Relaxed structures: Sb(0001) on Y2SiO5(001) (X2 oxyorthosilicate structure)

The metal film is strained to fit the substrate, and the learned potential PET-MAD placed it. DFT then relaxed the substrate's upper half and the film's two nearest planes, with the rest of the film rigid.

The substrate's slab alone (40 O, 8 Si and 16 Y atoms), relaxed in r2SCAN+rVV10:
64
Lattice="-5.1204 -6.0694 0 10.7612 -6.0694 0 0 0 30.5127" pbc="T T F"
O 1.814 -6.316 5.5
O 9.755 -6.316 5.5
Y 4.06 -7.128 5.669
Y 1.24 -1.059 5.669
O 4.985 -9.04 5.752
O 2.164 -2.97 5.752
O -3.149 -5.138 6.25
O 4.791 -5.138 6.25
Y 3.616 -10.495 6.514
O -0.164 -7.99 6.462
O 7.777 -7.99 6.462
Y 0.795 -4.426 6.514
Si 1.278 -7.388 6.63
Si 9.219 -7.388 6.63
O 2.528 -8.464 6.711
O -0.293 -2.395 6.711
Y 6.379 -9.077 7.683
Si -2.506 -5.522 7.696
Si 5.435 -5.522 7.696
Y 3.559 -3.008 7.683
O -2.897 -7.14 7.769
O 5.044 -7.14 7.769
O -0.93 -5.231 7.824
O 7.011 -5.231 7.824
O 1.5 -6.542 8.027
O 9.441 -6.542 8.027
O 4.325 -9.807 8.432
O 1.505 -3.737 8.432
O -3.4 -4.798 8.832
O 4.541 -4.798 8.832
Y 3.204 -7.774 9.018
Y 0.383 -1.705 9.018
Y 0.479 -5.25 9.632
Y 8.42 -5.25 9.632
O -0.974 -8.387 9.757
O 6.967 -8.387 9.757
O 2.138 -9.334 10.244
O -0.683 -3.265 10.244
O 2.153 -6.521 10.629
O 10.094 -6.521 10.629
O 4.574 -7.855 10.864
Si -1.777 -7.601 10.92
Si 6.163 -7.601 10.92
O -1.372 -5.986 10.855
O 6.569 -5.986 10.855
O 1.754 -1.785 10.864
Y -2.737 -4.023 10.982
Y 5.204 -4.023 10.982
Si 5.205 -11.775 12.038
O 3.961 -10.69 11.966
Si 2.385 -5.705 12.038
O 1.14 -4.621 11.966
Y 2.85 -8.681 12.167
O -4.109 -5.124 12.223
O 3.832 -5.124 12.223
Y 0.029 -2.611 12.167
O -1.059 -8.02 12.324
O 6.882 -8.02 12.324
O -1.325 -4.092 12.905
O 6.616 -4.092 12.905
Y -0.396 -6.001 12.951
Y 7.545 -6.001 12.951
O 1.839 -6.786 13.157
O 9.78 -6.786 13.157

The strained film alone (36 Sb atoms), relaxed in r2SCAN+rVV10:
36
Lattice="-5.1204 -6.0694 0 10.7612 -6.0694 0 0 0 30.5127" pbc="T T F"
Sb 6.536 -8.543 15.293
Sb 2.095 -7.532 15.293
Sb -2.345 -6.52 15.293
Sb 9.096 -5.509 15.293
Sb 4.656 -4.497 15.293
Sb 0.215 -3.486 15.293
Sb 4.19 -9.177 16.807
Sb -0.25 -8.166 16.807
Sb 6.751 -6.142 16.807
Sb 2.31 -5.131 16.807
Sb -2.13 -4.119 16.807
Sb 0.43 -1.085 16.807
Sb 5.962 -10.561 19.215
Sb 1.522 -9.55 19.215
Sb 8.523 -7.527 19.215
Sb 4.082 -6.515 19.215
Sb -0.358 -5.503 19.215
Sb 2.202 -2.469 19.215
Sb 6.189 -8.201 20.725
Sb 1.749 -7.189 20.725
Sb -2.692 -6.178 20.725
Sb 8.749 -5.166 20.725
Sb 4.309 -4.155 20.725
Sb -0.132 -3.143 20.725
Sb 3.855 -8.875 22.996
Sb -0.585 -7.864 22.996
Sb 6.416 -5.841 22.996
Sb 1.975 -4.829 22.996
Sb -2.465 -3.818 22.996
Sb 0.095 -0.783 22.996
Sb 5.962 -10.561 24.506
Sb 1.522 -9.55 24.506
Sb 8.523 -7.527 24.506
Sb 4.082 -6.515 24.506
Sb -0.358 -5.503 24.506
Sb 2.202 -2.469 24.506
